Relaxed point defects in Hg2MoSeO6 (Pbcm)

Each is one defect in a periodic cell, named by the atoms that it adds and removes. Nearby atoms may have rearranged, and its site needn't be the most stable one. Unless it was free, the lattice is the bulk crystal's, which may come from another functional.

One interstitial Fe atom (FeHg16Mo8O48Se8, charge +3, atomic moments summing to 4.8 μB), loosely relaxed in r2SCAN:
81
Lattice="-6.5494 0 7.1835 6.5494 0 7.1835 0 13.422 0" pbc="T T T"
O 0.369 11.27 0.408
Hg 0.426 0.138 1.56
Hg -0.217 6.989 1.769
O -1.717 12.943 1.913
O 0.689 11.428 3.21
O -0.244 4.544 3.282
Mo 1.7 10.021 3.491
Mo -1.349 3.29 3.65
O -3.515 8.697 3.944
O 0.538 8.849 3.888
O -0.313 1.963 4.007
O 3.327 8.812 4.02
O -3.135 1.996 4.056
O 3.136 1.794 4.283
Hg -0.528 12.855 4.558
O -1.888 7.116 5.196
Se -2.368 8.785 5.215
Se -4.291 2.153 5.307
Hg -3.858 5.864 5.288
O -4.765 10.677 5.334
O 2.112 10.732 5.333
Hg 0.193 6.48 5.368
Hg 3.726 12.411 5.357
O -1.735 3.88 5.478
O 4.441 3.958 5.456
O 4.638 7.079 5.455
Se 4.253 8.759 5.47
Hg -2.972 12.618 5.482
Se 2.158 2.017 5.642
Hg 2.658 5.791 5.59
O 1.556 0.385 5.918
O -3.369 8.711 6.6
O 0.305 9.047 6.641
O -3.323 2.069 6.697
O 3.049 8.672 6.713
O 6.155 2.158 6.771
O -6.139 8.719 6.827
O 3.338 1.985 6.913
O -0.584 1.803 7.011
Mo -5.084 10.037 7.106
Mo 1.53 10.125 7.092
Fe -0.012 0.006 7.189
Mo -1.543 3.314 7.269
Mo 5.059 3.393 7.251
O 0.56 11.626 7.364
O 6.115 4.711 7.529
O -3.366 11.447 7.458
O -0.31 4.381 7.727
O -3.051 4.759 7.664
O 3.3 11.381 7.673
O 3.354 4.725 7.766
O -1.581 13.037 8.461
Hg -2.677 7.608 8.738
Se -2.177 11.399 8.72
Hg 2.953 0.828 8.889
Se -4.27 4.661 8.894
O -4.658 6.341 8.91
O -4.473 9.463 8.905
O 1.739 9.547 8.887
Hg -3.735 1.01 9
O -2.124 2.692 9.039
O 4.744 2.75 9.028
Hg -0.193 6.951 9.002
Hg 3.847 7.581 9.045
Se 4.27 11.284 9.061
Se 2.361 4.649 9.154
O 1.884 6.319 9.183
Hg 0.52 0.524 9.824
O -3.143 11.605 10.09
O 3.118 11.437 10.316
O -3.358 4.601 10.351
O 3.513 4.735 10.424
O 0.292 11.449 10.354
O -0.563 4.575 10.476
Mo 1.34 10.129 10.708
Mo -1.711 3.388 10.866
O 0.243 8.867 11.075
O -0.686 1.999 11.165
O 1.699 0.49 12.465
Hg 0.195 6.434 12.605
Hg -0.447 13.293 12.817

One interstitial Fe atom (FeHg16Mo8O48Se8, charge +4, atomic moments summing to 3.8 μB), loosely relaxed in HSE06:
81
Lattice="-6.5494 0 7.1835 6.5494 0 7.1835 0 13.422 0" pbc="T T T"
Hg 0.421 0.101 1.587
Hg -0.169 6.951 1.741
O -1.702 12.9 1.903
O 0.817 11.454 3.229
O -0.245 4.478 3.319
Mo 1.763 10.009 3.442
Mo -1.352 3.254 3.682
O 0.576 8.901 3.831
O -3.522 8.689 3.91
O -0.359 1.926 4.015
O 3.341 8.862 4.044
O -3.171 2.026 4.08
O 2.985 1.716 4.396
Hg -0.535 12.645 4.557
Hg -3.9 5.907 5.222
O -1.9 7.127 5.156
Se -2.378 8.782 5.167
Se -4.294 2.174 5.341
O -4.741 10.679 5.304
O 2.148 10.773 5.324
Hg 3.799 12.317 5.305
Hg 0.172 6.482 5.357
Hg -3.01 12.659 5.414
O -1.696 3.796 5.532
O 4.369 3.935 5.479
O 4.594 7.118 5.495
Se 4.229 8.783 5.504
Se 2.061 2.019 5.74
Hg 2.624 5.791 5.667
O 1.435 0.374 6.08
O -3.354 8.712 6.558
O 0.303 9.179 6.586
O -3.325 2.041 6.706
O 3.013 8.715 6.718
O 6.063 2.154 6.777
O -6.102 8.774 6.826
O -0.594 1.698 7.041
O 3.238 1.991 6.981
Mo -5.031 10.057 7.067
Mo 1.545 10.186 7.061
Fe -0.013 0.005 7.19
Mo -1.559 3.254 7.303
Mo 5.006 3.379 7.288
O 0.567 11.727 7.335
O -3.272 11.446 7.394
O 6.08 4.66 7.529
O -6.088 11.278 7.588
O -3.011 4.716 7.664
O 3.3 11.41 7.66
O -0.309 4.247 7.782
O 3.338 4.724 7.807
O -1.464 13.048 8.302
Hg -2.631 7.603 8.644
Se -2.083 11.396 8.62
O 1.699 9.629 8.835
Se -4.243 4.64 8.864
O -4.608 6.305 8.871
O -4.4 9.486 8.879
Hg 3.009 0.8 8.958
Hg -0.177 6.955 9.008
Se 4.267 11.264 9.024
Hg -3.811 1.108 9.051
O -2.16 2.65 9.051
O 4.718 2.751 9.056
Hg 3.884 7.543 9.099
Se 2.37 4.655 9.2
O 1.893 6.311 9.218
Hg 0.511 0.682 9.839
O -2.991 11.668 9.983
O -3.371 4.551 10.332
O 3.144 11.413 10.284
O 0.333 11.49 10.347
O -0.594 4.524 10.532
O 3.52 4.747 10.454
Mo 1.342 10.17 10.677
Mo -1.767 3.398 10.912
O 0.245 8.936 11.036
O -0.807 1.973 11.15
O 1.689 0.531 12.473
Hg 0.153 6.477 12.631
Hg -0.441 13.332 12.809

One interstitial Fe atom (FeHg16Mo8O48Se8, charge +3, atomic moments summing to 4.8 μB), loosely relaxed in HSE06:
81
Lattice="-6.5494 0 7.1835 6.5494 0 7.1835 0 13.422 0" pbc="T T T"
Hg 0.43 0.125 1.576
Hg -0.212 6.975 1.767
O -1.711 12.935 1.907
O 0.721 11.442 3.238
O -0.298 4.514 3.287
Mo 1.717 10.043 3.492
Mo -1.399 3.285 3.649
O 0.559 8.897 3.881
O -0.383 1.971 3.998
O -3.478 8.695 3.955
O 3.326 8.818 4.029
O -3.181 2.007 4.061
O 3.1 1.789 4.286
Hg -0.554 12.811 4.553
O -1.881 7.115 5.217
Se -2.353 8.771 5.229
Se -4.308 2.149 5.317
Hg -3.86 5.868 5.284
O -4.714 10.668 5.337
O 2.135 10.733 5.336
Hg 3.732 12.373 5.347
O 4.42 3.942 5.446
Hg 0.206 6.476 5.366
O 4.635 7.094 5.447
O -1.777 3.863 5.483
Se 4.25 8.76 5.463
Hg -2.983 12.609 5.492
Se 2.136 2.016 5.636
Hg 2.663 5.78 5.568
O 1.526 0.405 5.92
O -3.342 8.711 6.607
O -3.344 2.055 6.691
O 3.071 8.688 6.706
O 0.343 9.076 6.658
O 6.105 2.173 6.784
O -6.094 8.745 6.83
O 3.305 1.983 6.899
O -0.621 1.806 7.015
Mo -5.043 10.039 7.107
Mo 1.553 10.139 7.103
Fe -0.011 0.005 7.188
Mo 5.019 3.392 7.25
Mo -1.567 3.299 7.258
O 0.597 11.623 7.36
O 6.072 4.686 7.526
O -3.33 11.447 7.47
O -6.127 11.256 7.582
O -0.352 4.352 7.711
O -3.075 4.741 7.671
O 3.321 11.392 7.677
O 3.325 4.722 7.762
O -1.551 13.017 8.457
Se -2.153 11.401 8.723
Hg -2.678 7.62 8.767
Hg 2.97 0.833 8.875
Se -4.266 4.66 8.902
O -4.653 6.328 8.917
O -4.45 9.479 8.915
O 1.778 9.564 8.883
Hg -3.747 1.045 9.01
O -2.15 2.69 9.037
O 4.694 2.76 9.026
Hg -0.213 6.957 9.004
Se 4.287 11.286 9.048
Se 2.342 4.663 9.142
Hg 3.845 7.579 9.052
O 1.871 6.32 9.16
Hg 0.548 0.57 9.829
O -3.107 11.608 10.085
O -3.357 4.596 10.344
O 3.163 11.425 10.309
O 3.472 4.736 10.414
O 0.363 11.446 10.366
O -0.582 4.527 10.483
Mo 1.389 10.136 10.709
Mo -1.727 3.367 10.864
O -0.72 1.984 11.138
O 0.294 8.902 11.07
O 1.699 0.496 12.469
Hg 0.194 6.449 12.603
Hg -0.443 13.308 12.805

One interstitial Fe atom (FeHg16Mo8O48Se8, charge +2, atomic moments summing to 3.9 μB), loosely relaxed in HSE06:
81
Lattice="-6.5494 0 7.1835 6.5494 0 7.1835 0 13.422 0" pbc="T T T"
Hg 0.24 0.248 1.803
Hg -0.333 7.058 1.802
O -0.489 4.602 3.244
O 0.404 11.274 3.201
Mo -1.541 3.321 3.58
Mo 1.525 10.07 3.592
O -0.449 2.079 3.938
O 3.336 2.028 4.013
O 0.512 8.775 3.979
O 3.297 8.782 4.027
O -3.223 1.92 4.087
O -3.34 8.683 4.09
O 1.86 0.358 5.291
Hg -3.82 5.795 5.278
Hg 3.821 12.449 5.347
Hg -0.242 13.097 5.297
Se -4.287 1.982 5.388
Se 2.262 2.014 5.377
O -1.994 3.866 5.4
O 4.634 3.862 5.38
Hg 0.231 6.378 5.379
O -1.855 7.033 5.41
O 4.706 7.06 5.351
Se -2.247 8.715 5.376
Se 4.32 8.745 5.384
O -4.587 10.694 5.384
O 1.954 10.71 5.378
Hg -2.715 12.439 5.414
O -4.694 0.328 5.475
Hg 2.736 5.873 5.525
O 3.317 1.963 6.685
O -3.275 8.747 6.73
O 3.224 8.708 6.668
O -3.221 1.995 6.757
O -0.372 2.044 6.765
O -6.06 8.786 6.789
O 0.477 8.817 6.848
O 6.09 2.029 6.854
Mo -1.568 3.158 7.119
Mo 5.036 3.302 7.222
Mo -5.023 10.064 7.175
Mo 1.542 10.118 7.161
O 0.449 11.348 7.55
O -0.616 4.591 7.551
O 6.122 4.551 7.561
O 3.358 4.713 7.642
O -6.122 11.292 7.557
O -3.347 11.468 7.641
O -3.242 4.832 7.732
O 3.213 11.413 7.653
Hg 0.294 0.203 8.969
Hg -3.837 0.866 8.989
Hg 2.747 0.92 8.977
O -1.951 2.701 8.97
O 4.553 2.698 8.985
Se 2.268 4.741 8.953
Se -4.391 4.77 9.008
Fe -1.625 5.468 8.973
O -4.809 6.411 9.009
O 1.89 6.409 8.958
Hg -0.091 7.58 8.98
Hg 3.774 7.748 8.973
Hg -2.787 7.859 8.973
O -4.546 9.457 8.972
O 1.958 9.45 8.973
Se -2.301 11.42 8.975
Se 4.28 11.369 8.975
O 4.702 13.031 8.981
O -1.833 13.073 8.97
O -3.199 4.848 10.248
O 3.298 4.679 10.307
O 3.226 11.398 10.308
O -3.374 11.492 10.288
O -0.577 4.571 10.362
O 0.457 11.348 10.402
Mo 1.544 10.112 10.788
Mo -1.541 3.173 10.862
O 0.469 8.816 11.099
O -0.363 2.03 11.183
Hg 0.247 6.403 12.581
Hg -0.248 13.077 12.655

One interstitial Fe atom (FeHg16Mo8O48Se8, charge +1, atomic moments summing to 2.9 μB), loosely relaxed in HSE06:
81
Lattice="-6.5494 0 7.1835 6.5494 0 7.1835 0 13.422 0" pbc="T T T"
Hg 0.207 0.31 1.803
Hg -0.298 7.06 1.832
O -0.478 4.632 3.157
O 0.426 11.268 3.205
Mo -1.542 3.376 3.568
Mo 1.544 10.057 3.594
O -0.457 2.112 3.91
O 3.343 2.002 4.021
O 0.535 8.762 3.971
O 3.316 8.777 4.029
O -3.219 1.896 4.094
O -3.325 8.703 4.076
O 1.832 0.348 5.27
O -1.996 3.946 5.315
Hg -3.815 5.772 5.332
O 4.7 7.041 5.35
Hg -0.267 13.123 5.294
Se -4.293 1.982 5.383
Se 2.259 2.003 5.369
O 4.557 3.869 5.408
Hg 2.721 5.84 5.41
O -1.874 7.025 5.405
Se -2.228 8.704 5.363
Se 4.324 8.724 5.396
O -4.569 10.705 5.383
O 1.971 10.7 5.38
Hg -2.732 12.451 5.395
Hg 3.802 12.451 5.373
O -4.716 0.328 5.482
Hg 0.178 6.176 5.534
O 3.3 1.923 6.685
O 3.224 8.699 6.679
O -3.247 8.773 6.726
O -3.245 1.992 6.763
O -0.351 2.036 6.795
O -6.037 8.789 6.788
O 0.468 8.817 6.84
O 6.069 2.055 6.873
Mo -1.582 3.13 7.071
Mo 5 3.333 7.203
Mo -5 10.063 7.18
Mo 1.54 10.104 7.163
O -0.643 4.735 7.44
O 6.076 4.593 7.549
O 0.455 11.348 7.54
O 3.295 4.702 7.641
O -6.093 11.297 7.558
O 3.221 11.415 7.646
O -3.274 4.749 7.725
O -3.322 11.476 7.65
Fe -1.537 5.375 8.947
Hg 0.316 0.232 8.972
Hg -3.83 0.811 8.992
Hg 2.749 1.009 8.995
O 4.506 2.717 8.976
Se -4.39 4.749 9.013
Se 2.225 4.75 8.956
O -4.78 6.407 8.981
O 1.881 6.434 8.963
Hg -0.099 7.569 9.012
Hg 3.783 7.697 8.97
Hg -2.796 7.793 8.951
O -4.529 9.456 8.97
O 1.945 9.463 8.973
Se -2.275 11.424 8.98
Se 4.282 11.392 8.971
O -1.816 13.084 8.98
O 4.693 13.056 8.975
O -1.847 2.755 9.055
O -3.191 4.837 10.239
O 3.267 4.688 10.297
O 3.225 11.414 10.3
O -3.344 11.486 10.293
O 0.461 11.352 10.407
O -0.567 4.609 10.484
Mo 1.553 10.118 10.793
Mo -1.521 3.155 10.854
O 0.48 8.825 11.114
O -0.34 2.025 11.228
Hg 0.241 6.337 12.578
Hg -0.268 13.102 12.656

One interstitial Fe atom (FeHg16Mo8O48Se8, atomic moments summing to 2 μB), loosely relaxed in HSE06:
81
Lattice="-6.5494 0 7.1835 6.5494 0 7.1835 0 13.422 0" pbc="T T T"
Hg 0.321 0.234 1.795
Hg -0.305 7.077 1.793
O -0.473 4.688 3.197
O 0.414 11.281 3.216
Mo -1.513 3.395 3.568
Mo 1.538 10.068 3.595
O -3.186 1.892 4.026
O -0.409 2.158 3.95
O 0.529 8.776 3.985
O 3.309 8.793 4.013
O 3.326 1.973 4.105
O -3.282 8.719 4.095
Se -4.275 1.999 5.304
O -2.013 3.939 5.314
O 4.678 7.03 5.312
Hg 3.802 12.445 5.35
Hg -0.284 13.162 5.329
O -4.727 0.35 5.39
O 1.824 0.349 5.382
Hg -3.821 5.795 5.386
Hg 2.723 5.793 5.391
Se -2.207 8.708 5.4
Se 4.34 8.711 5.366
O -4.568 10.702 5.382
O 1.979 10.703 5.382
Hg -2.746 12.45 5.415
Se 2.274 1.999 5.472
O 4.544 3.943 5.464
O -1.868 7.028 5.455
Hg 0.193 6.137 5.566
O -3.227 1.971 6.673
O 3.261 8.718 6.667
O -3.244 8.79 6.749
O 3.36 1.896 6.751
O -0.325 2.022 6.831
O 6.134 2.148 6.831
O -6.029 8.785 6.778
O 0.515 8.789 6.86
Mo -1.577 3.111 7.078
Mo 5.037 3.394 7.208
Mo -5.01 10.068 7.173
Mo 1.572 10.092 7.169
O -0.663 4.722 7.44
O -6.125 11.291 7.548
O 0.472 11.321 7.543
O 6.085 4.68 7.582
O 3.244 11.421 7.649
O -3.365 11.507 7.649
O 3.268 4.685 7.658
O -3.313 4.765 7.712
Hg 0.322 0.224 8.978
Hg 2.781 0.92 8.981
Hg -3.809 1.108 8.982
O -2.033 2.673 8.981
O 4.582 2.751 8.981
Se -4.455 4.746 8.979
Se 2.211 4.737 8.979
Fe -1.582 5.311 8.979
O -4.799 6.422 8.974
O 1.869 6.43 8.978
Hg -0.133 7.503 8.979
Hg 3.773 7.667 8.974
Hg -2.795 7.759 8.972
O -4.551 9.469 8.973
O 2.001 9.468 8.974
Se -2.306 11.445 8.975
Se 4.302 11.366 8.979
O 4.757 13.017 8.98
O -1.806 13.076 8.978
O -3.31 4.773 10.244
O 3.26 4.682 10.305
O 3.237 11.424 10.304
O -3.374 11.511 10.295
O 0.463 11.31 10.406
O -0.661 4.721 10.518
Mo 1.572 10.091 10.785
Mo -1.574 3.112 10.882
O -0.318 2.026 11.129
O 0.523 8.78 11.09
Hg 0.188 6.142 12.391
Hg -0.283 13.16 12.625

One interstitial P atom (Hg16Mo8O48PSe8, charge -3), loosely relaxed in r2SCAN:
81
Lattice="-6.5494 0 7.1835 6.5494 0 7.1835 0 13.422 0" pbc="T T T"
O -0.123 4.43 0.514
Hg 0.19 0.274 1.861
Hg -0.088 6.911 1.852
O 0.382 11.296 3.175
O -0.566 4.723 3.389
Mo 1.547 10.064 3.539
Mo -1.609 3.401 3.682
O 0.55 8.722 3.877
O -3.258 1.836 4.023
O -0.457 2.137 3.976
O 3.156 2.218 4.074
O 3.216 8.831 4.207
O -1.795 7.485 4.804
Hg 2.866 6.023 4.927
Se -2.409 9.014 4.923
Hg -0.304 13.167 5.237
O -4.813 0.234 5.282
Se -4.343 1.868 5.321
O 1.874 10.827 5.333
O -4.65 10.859 5.286
Hg -2.751 12.387 5.299
O 1.794 0.431 5.363
Hg 3.697 12.42 5.374
Se 2.232 2.101 5.497
O -2.139 3.738 5.466
Se 4.196 8.912 5.622
O 4.709 7.315 5.707
Hg 0.484 6.554 5.892
Hg -3.518 6.181 6.417
O -3.372 8.91 6.393
O 0.161 9.068 6.576
O -3.22 1.607 6.656
O 3.455 1.939 6.668
O -0.464 1.932 6.848
O -6.105 8.848 6.762
O 6.218 1.872 6.898
O 2.991 8.872 6.901
Mo -4.977 10.072 7.128
Mo 1.282 10.238 7.126
Mo -1.823 2.896 7.231
Mo 5.253 3.281 7.245
O 0.265 11.622 7.402
O 3.654 4.655 7.523
P -1.24 6.083 7.54
O -6.017 11.429 7.471
O -0.95 4.503 7.613
O -3.233 11.452 7.59
O 3.009 11.572 7.628
O -3.67 3.982 7.835
Se 2.416 4.633 8.72
O 2.034 6.289 8.687
Hg 3.958 7.482 8.795
Hg 2.734 1.093 8.875
Hg -2.057 8.536 8.855
O -4.618 9.512 8.906
O 1.456 9.688 8.915
Se -2.184 11.448 8.938
Se 4.131 11.446 8.897
O 4.667 13.089 8.85
Hg 0.292 0.335 9
O 4.68 2.664 8.99
O -1.867 13.165 8.976
O -1.993 2.372 9.065
O -4.563 6.153 9.113
Hg -3.878 0.807 9.22
Se -4.258 4.481 9.352
Hg -0.369 6.594 9.956
O -0.025 3.931 10.22
O 3.255 4.536 10.209
O -2.761 4.699 10.23
O -3.324 11.45 10.23
O 3.087 11.585 10.224
O 0.313 11.695 10.385
Mo 1.279 10.283 10.74
Mo -1.369 3.075 10.829
O 2.912 8.889 10.88
O -0.629 1.574 11.25
O 0.092 9.192 11.276
Hg 0.776 6.425 12.313
O -1.528 3.816 12.56
Hg -0.363 12.948 12.742

One interstitial P atom (Hg16Mo8O48PSe8, charge -1), loosely relaxed in r2SCAN:
81
Lattice="-6.5494 0 7.1835 6.5494 0 7.1835 0 13.422 0" pbc="T T T"
O -0.323 4.564 0.433
Hg -0.345 6.931 1.609
Hg 0.351 0.325 1.791
O -1.758 13.033 1.957
O -0.379 4.641 3.226
O 0.866 11.666 3.266
Mo 2.028 10.441 3.49
Mo -1.396 3.32 3.648
O -0.247 2.092 4.013
O 3.094 8.625 4.008
O -1.111 9.545 4.009
O -3.028 1.878 4.1
O 3.337 2.049 4.095
Hg 0.526 6.745 4.532
P 0.24 9.173 4.562
Hg -2.657 12.229 5.308
O -4.581 0.267 5.373
O 1.899 0.377 5.448
Se -4.156 1.946 5.386
Se 2.286 2.073 5.444
O -1.84 3.9 5.421
O 4.746 3.912 5.444
O 4.551 6.955 5.393
Se 4.143 8.613 5.393
O -4.802 10.544 5.384
O 2.325 10.818 5.376
Hg -0.264 13.168 5.382
Hg -3.957 5.744 5.456
O -2.091 7.129 5.475
Se -2.749 8.693 5.483
Hg 3.932 12.725 5.457
Hg 2.39 5.311 5.747
O 0.337 9.357 6.135
O -3.132 1.934 6.741
O 3.005 8.573 6.7
O -0.33 2.045 6.848
O 3.376 2.028 6.772
O -3.939 8.406 6.76
O 6.195 1.999 6.867
Mo 1.829 10.355 7.132
Mo -1.421 3.331 7.22
Mo 5.129 3.298 7.233
Mo -5.301 10.012 7.205
O -3.251 11.301 7.512
O 0.793 11.66 7.484
O -0.35 4.597 7.632
O -3.168 4.669 7.596
O -6.104 11.507 7.587
O 3.562 11.227 7.721
O 3.49 4.71 7.83
Se -1.942 11.363 8.592
O -1.714 13.085 8.657
Hg -2.79 7.636 8.772
Hg -3.699 0.907 8.934
O -4.719 6.27 8.928
Hg -0.299 6.936 8.906
O 1.701 9.432 8.931
Hg 0.347 0.403 8.972
O -1.901 2.692 8.99
O 4.709 2.67 9.048
Se -4.208 4.615 8.969
O -4.767 9.495 8.957
Hg 2.853 0.894 9.111
Se 2.324 4.61 9.091
O 1.827 6.269 9.099
Hg 3.744 7.688 9.09
Se 4.451 11.325 9.212
O -2.73 11.212 10.125
O -3.102 4.726 10.253
O 3.176 11.371 10.338
O -0.368 4.611 10.414
O 0.382 11.414 10.382
O 3.343 4.627 10.459
Mo 1.273 9.965 10.712
Mo -1.475 3.359 10.813
O -0.413 2.037 11.124
O 0.045 8.816 11.069
O 2.814 8.555 11.231
Hg 0.104 6.386 12.548
Hg -0.095 13.047 12.549
O -0.063 8.931 14.103

One interstitial P atom (Hg16Mo8O48PSe8, charge +1), loosely relaxed in r2SCAN:
81
Lattice="-6.5494 0 7.1835 6.5494 0 7.1835 0 13.422 0" pbc="T T T"
O -0.366 4.554 0.404
Hg -0.298 7.003 1.629
Hg 0.273 0.502 1.749
O -1.799 13.175 1.974
O -0.489 4.691 3.237
O 0.366 11.7 3.261
Mo 1.733 10.712 3.392
Mo -1.506 3.365 3.625
O -0.37 2.118 3.973
O 0.124 7.822 3.987
O -3.174 1.983 4.075
O 3.349 2.03 4.11
O -3.402 8.514 4.115
O 2.643 8.183 4.304
P 1.136 8.761 4.548
Se 4.238 8.604 5.264
O -4.606 10.661 5.292
O 2.226 10.977 5.272
Hg -2.737 12.312 5.349
Hg 3.872 12.84 5.28
O -4.657 0.32 5.367
O 1.8 0.444 5.397
Se -4.211 1.985 5.428
Se 2.21 2.127 5.392
O -1.928 3.951 5.441
O 4.595 4.009 5.431
Hg -3.909 5.651 5.418
Hg -0.372 13.307 5.447
Hg 2.581 5.454 5.455
O 4.599 6.969 5.451
Se -2.4 8.613 5.481
Hg 0.061 6.01 5.629
O -2.008 6.947 5.746
O 0.933 8.922 6.085
O -3.079 1.85 6.708
O 3.579 9.016 6.733
O 6.004 2.002 6.835
O 3.217 2.115 6.775
O -3.523 8.739 6.798
O -0.323 2.114 6.869
Mo -5.229 10.136 7.096
Mo 1.886 10.439 7.078
Mo -1.523 3.292 7.247
Mo 5.016 3.354 7.218
O 0.544 11.402 7.414
O -6.2 11.538 7.367
O -3.347 4.516 7.637
O -3.446 11.557 7.632
O -0.564 4.646 7.695
O 3.346 11.647 7.684
O 3.409 4.795 7.773
Hg -2.775 7.485 8.732
Se -2.111 11.377 8.655
Hg -3.756 0.936 8.935
O -4.735 6.322 8.858
O 1.993 9.483 8.867
O -4.887 9.666 8.91
O -1.796 13.059 8.91
Hg 0.288 0.329 9.011
Hg 2.76 0.993 9.039
O -1.929 2.667 9.038
O 4.584 2.736 9.028
Se -4.362 4.629 9.009
Se 2.26 4.693 9.036
Hg 3.779 7.654 8.952
Se 4.424 11.487 9.05
O 1.806 6.367 9.058
Hg -0.279 7.041 9.104
O -2.885 11.073 10.183
O -3.234 4.735 10.288
O 0.441 11.291 10.276
O 3.323 11.334 10.335
O -0.487 4.698 10.419
O 3.277 4.693 10.412
Mo 1.505 10.002 10.658
Mo -1.509 3.376 10.815
O 0.414 8.721 11.035
O -0.364 2.164 11.201
Hg -0.17 13.123 12.449
Hg 0.193 6.377 12.653
O 0.165 8.935 13.828

One interstitial P atom (Hg16Mo8O48PSe8, charge +3), loosely relaxed in r2SCAN:
81
Lattice="-6.5494 0 7.1835 6.5494 0 7.1835 0 13.422 0" pbc="T T T"
O -0.304 4.54 0.409
Hg 0.267 0.566 1.651
Hg -0.212 6.939 1.733
O 1.657 9.612 1.844
O 0.647 11.842 3.085
O -0.491 4.622 3.216
Mo 1.629 10.528 3.413
Mo -1.525 3.273 3.566
O -0.389 2.034 3.928
O -3.171 1.929 4.048
O 3.4 2 4.079
O -3.5 8.628 4.054
O 0.241 9.417 4.226
O 2.434 8.337 4.423
P 0.933 8.256 5.018
Hg 0.07 5.884 5.244
Se 2.237 2.114 5.33
O -4.69 10.679 5.332
O 2.105 10.856 5.349
Hg 3.877 12.803 5.323
O -4.66 0.319 5.4
O 1.858 0.41 5.4
Se -4.221 1.999 5.396
O -1.944 3.921 5.369
O 4.746 3.985 5.375
Hg -3.964 5.619 5.365
Se 4.182 8.627 5.371
Hg -2.707 12.482 5.359
Hg -0.279 13.273 5.434
Hg 2.636 5.317 5.478
O -2.078 6.956 5.497
O 4.53 6.996 5.502
Se -2.514 8.612 5.458
O 0.945 8.696 6.513
O -3.109 1.914 6.691
O 3.231 2.184 6.722
O -3.671 8.594 6.746
O 6.056 1.987 6.813
O -0.315 2.1 6.788
O 3.605 9.035 6.873
Mo -5.213 10.129 7.074
Mo -1.479 3.309 7.166
Mo 5.08 3.36 7.164
Mo 1.795 10.389 7.172
O 0.403 11.309 7.439
O -0.483 4.674 7.507
O -6.138 11.518 7.474
O -3.264 4.621 7.609
O -3.336 11.308 7.635
O 3.156 11.648 7.717
O 3.532 4.837 7.766
Hg -2.692 7.368 8.659
Se -2.14 11.318 8.817
Hg -3.768 1.01 8.949
Hg 2.706 1.073 8.933
O 1.925 9.543 8.867
O -1.852 12.993 8.942
Hg 0.245 0.346 8.986
O -1.879 2.667 8.954
O 4.582 2.693 8.974
Se -4.272 4.597 8.989
Se 2.31 4.695 8.959
O -4.679 6.301 8.966
O 1.892 6.389 9.024
Hg -0.19 7 8.957
Se 4.345 11.517 9.047
Hg 3.875 7.571 9.121
O 4.713 13.174 9.083
O -0.36 4.614 10.326
O -3.131 4.677 10.254
O -3.12 11.167 10.323
O 0.423 11.387 10.331
O 3.264 11.384 10.336
O 3.256 4.633 10.377
Mo -1.431 3.344 10.739
Mo 1.442 10.059 10.707
O 0.31 8.818 11.006
O -0.348 2.066 11.119
Hg -0.175 13.138 12.49
Hg 0.119 6.301 12.569
O 0.137 8.961 13.933

One interstitial P atom (Hg16Mo8O48PSe8, charge +5), loosely relaxed in r2SCAN:
81
Lattice="-6.5494 0 7.1835 6.5494 0 7.1835 0 13.422 0" pbc="T T T"
O -0.26 4.701 0.377
Hg 0.558 13.072 1.225
Hg -0.277 7.164 1.738
O -1.557 2.724 1.932
Hg 1.648 1.32 2.758
O 0.427 11.253 3.043
O -0.345 4.739 3.403
Mo 1.527 10.044 3.539
Mo -1.336 3.397 3.728
O 0.479 8.728 3.831
O -3.532 8.554 3.967
O 3.355 8.967 4.038
O -2.889 1.853 4.262
O -0.195 2.252 4.319
O 2.917 2.381 4.278
Hg -3.91 5.943 5.055
Hg -2.547 12.07 5.057
Hg 0.296 6.6 5.214
O -1.872 7.037 5.179
Se -2.314 8.71 5.17
O -4.527 10.604 5.308
O 1.784 10.727 5.327
Hg -0.194 13.067 5.317
Se -4.072 1.744 5.435
O 4.672 7.179 5.462
Se 4.258 8.867 5.491
Hg 2.732 5.982 5.632
Hg 3.784 12.466 5.637
O 1.854 0.474 5.709
O -1.878 3.922 5.687
Se 2.224 2.131 5.896
O -3.22 8.722 6.637
O 3.014 8.705 6.673
O 0.198 8.851 6.676
O 3.668 1.988 6.76
O -5.998 8.603 6.776
O -3.068 0.923 6.851
Mo -4.937 9.893 7.074
Mo 1.322 10.063 7.11
Mo 5.293 3.349 7.283
O -0.037 5.001 7.305
O -0.89 2.134 7.445
Mo -1.42 4.06 7.447
O -6.109 11.161 7.397
O -3.261 11.488 7.54
O 0.298 11.395 7.551
O 3.046 11.36 7.58
O 3.512 4.635 7.722
O -2.901 5.139 7.826
P -2.13 1.366 7.997
O -1.663 0.116 8.736
Se 4.209 11.193 8.843
O -2.823 2.431 8.864
Hg 3.767 7.678 8.869
O 1.696 9.39 8.917
O -4.426 9.472 8.903
Se -2.337 11.543 8.912
O 4.807 12.781 8.853
Se 2.398 4.567 9.023
Se -4.286 4.951 9.038
Hg -2.54 7.921 9.014
Hg 0.833 13.35 8.95
Hg 3.164 0.96 9.12
O 1.955 6.23 9.122
O -4.661 6.585 9.07
Hg -0.104 7.085 9.099
O -0.981 4.092 9.513
O 3.157 11.273 10.208
O -3.382 11.719 10.179
O 3.429 4.506 10.416
O -3.347 4.794 10.415
O 0.385 11.418 10.397
Mo 1.393 10.034 10.71
Mo -1.866 3.256 10.852
O -0.936 1.848 10.954
O 0.245 8.87 11.203
O 1.814 0.281 12.189
Hg -0.32 13.073 12.385
O -1.61 3.997 12.478
Hg 0.158 6.436 12.528
O -0.153 2.148 13.978
